Relaxed crystal structures

CaZnS2 (Pmn21), relaxed in r2SCAN+rVV10:
{"group": "Pmn2_1", "cell": {"a": 3.991, "b": 10.057, "c": 4.158}, "sites": [["Ca", "2a", 0, 0.1379, 0], ["Zn", "2a", 0, 0.616, -0.1234], ["S", "2a", 0, 0.4012, 0.0895], ["S", "2a", 0, 0.8558, 0.0102]]}

MgZnS2 (Pmn21), relaxed in r2SCAN:
{"group": "Pmn2_1", "cell": {"a": 3.9, "b": 7.834, "c": 5.521}, "sites": [["Mg", "2a", 0, 0.1314, 0], ["Zn", "2a", 0, 0.6195, 0.0037], ["S", "2a", 0, 0.3833, 0.2635], ["S", "2a", 0, 0.8683, 0.2379]]}

CdZnS2 (Pmn21), relaxed in r2SCAN+rVV10:
{"group": "Pmn2_1", "cell": {"a": 3.934, "b": 7.982, "c": 5.599}, "sites": [["Cd", "2a", 0, 0.1373, 0], ["Zn", "2a", 0, 0.6158, -0.0016], ["S", "2a", 0, 0.3922, 0.2676], ["S", "2a", 0, 0.8614, 0.2197]]}
